Relaxed surfaces of IrMn3 (Pm-3m)

Miller indices refer to the conventional cell with roughly a = 3.8 Å. A slab's termination, or an adsorbate's site, needn't be the most stable one. Unless it was free, the lattice is the bulk crystal's, which may come from another functional.

A (111) slab (5 Ir and 15 Mn atoms, net moment 20 μB), relaxed in r2SCAN:
20
Lattice="5.3686 0 0 2.5948 4.6999 0 0 0 23.1311" pbc="T T F"
Mn 2.777 0.051 7.058
Mn 1.387 2.407 7.058
Mn 4.06 2.396 7.199
Ir 0.076 0.045 7.281
Ir 2.61 1.54 9.338
Mn 6.583 3.885 9.339
Mn 5.312 1.55 9.365
Mn 3.925 3.901 9.365
Mn 1.208 0.713 11.566
Mn 3.892 0.713 11.566
Mn 2.505 3.063 11.566
Ir 5.19 3.063 11.566
Mn 3.796 2.24 13.792
Mn 6.454 2.225 13.766
Mn 5.067 4.575 13.766
Ir 7.77 4.585 13.793
Ir 2.339 1.381 15.85
Mn 6.319 3.729 15.932
Mn 5.007 1.374 16.073
Mn 3.623 3.719 16.073

A (100) slab (3 Ir and 9 Mn atoms, net moment 12.1 μB), relaxed in r2SCAN with the first 4 atoms held:
12
Lattice="3.7323 0 0 0 3.8589 0 0 0 23.9673" pbc="T T F"
Mn 1.866 0 11.019
Mn 0 1.929 11.019
Ir 0 0 12.948
Mn 1.866 1.929 12.948
Mn 1.866 0 7.133
Mn 0 1.929 7.261
Ir 0 0 9.068
Mn 1.866 1.929 9.078
Mn 1.866 0 14.91
Mn 0 1.929 14.911
Ir 0 0 16.687
Mn 1.866 1.929 17.027

A (221) slab (16 Ir and 48 Mn atoms, net moment 65.6 μB), relaxed in r2SCAN:
64
Lattice="5.4573 0 0 0 15.8955 0 0 0 24.5712" pbc="T T F"
Mn 1.369 1.371 7.172
Mn 4.088 1.371 7.172
Mn 2.729 7.019 7.782
Ir 0 6.87 7.943
Mn 0 15.067 7.879
Ir 2.729 15.113 7.968
Mn 1.366 4.692 8.308
Mn 4.091 4.692 8.308
Mn 1.377 12.833 8.361
Mn 4.08 12.833 8.361
Mn 0 2.533 9.134
Ir 2.729 2.529 9.083
Mn 2.729 10.563 9.052
Ir 0 10.656 9.185
Mn 1.345 8.384 9.583
Mn 4.112 8.384 9.583
Mn 1.353 0.359 9.817
Mn 4.105 0.359 9.817
Mn 0 6.055 10.298
Ir 2.729 6.088 10.275
Ir 0 14.011 10.39
Mn 2.729 14.022 10.406
Mn 1.372 3.859 10.976
Mn 4.085 3.859 10.976
Mn 1.374 11.825 11.014
Mn 4.083 11.825 11.014
Mn 0 9.573 11.613
Ir 2.729 9.566 11.59
Mn 2.729 1.635 11.691
Ir 0 1.662 11.706
Mn 1.36 7.35 12.202
Mn 4.097 7.35 12.202
Mn 1.36 15.314 12.369
Mn 4.097 15.314 12.369
Ir 0 5.107 12.865
Mn 2.729 5.134 12.88
Mn 0 13.091 12.958
Ir 2.729 13.099 12.981
Mn 1.372 2.91 13.596
Mn 4.085 2.91 13.596
Mn 1.374 10.839 13.557
Mn 4.083 10.839 13.557
Mn 2.729 8.643 14.165
Ir 0 8.654 14.181
Mn 0 0.714 14.273
Ir 2.729 0.681 14.297
Mn 1.353 6.41 14.754
Mn 4.105 6.41 14.754
Mn 1.345 14.28 14.989
Mn 4.112 14.28 14.989
Mn 0 4.236 15.438
Ir 0 12.009 15.386
Ir 2.729 4.24 15.488
Mn 2.729 12.101 15.519
Mn 1.377 9.832 16.21
Mn 4.08 9.832 16.21
Mn 1.366 2.077 16.263
Mn 4.091 2.077 16.263
Ir 2.729 7.551 16.604
Ir 0 15.794 16.628
Mn 0 7.597 16.693
Mn 2.729 15.645 16.789
Mn 1.369 5.398 17.399
Mn 4.088 5.398 17.399

A (110) slab (4 Ir and 12 Mn atoms, net moment 16.5 μB), relaxed in r2SCAN with the first 8 atoms held:
16
Lattice="3.7323 0 0 0 5.4573 0 0 0 23.8703" pbc="T T F"
Mn 1.866 1.364 9.889
Mn 1.866 4.093 9.889
Ir 0 0 11.253
Mn 0 2.729 11.253
Mn 1.866 1.364 12.617
Mn 1.866 4.093 12.617
Mn 0 0 13.982
Ir 0 2.729 13.982
Mn 1.866 1.379 7.138
Mn 1.866 4.078 7.138
Mn 0 0 8.509
Ir 0 2.729 8.479
Mn 1.866 1.364 15.412
Mn 1.866 4.093 15.412
Ir 0 0 16.515
Mn 0 2.729 16.721
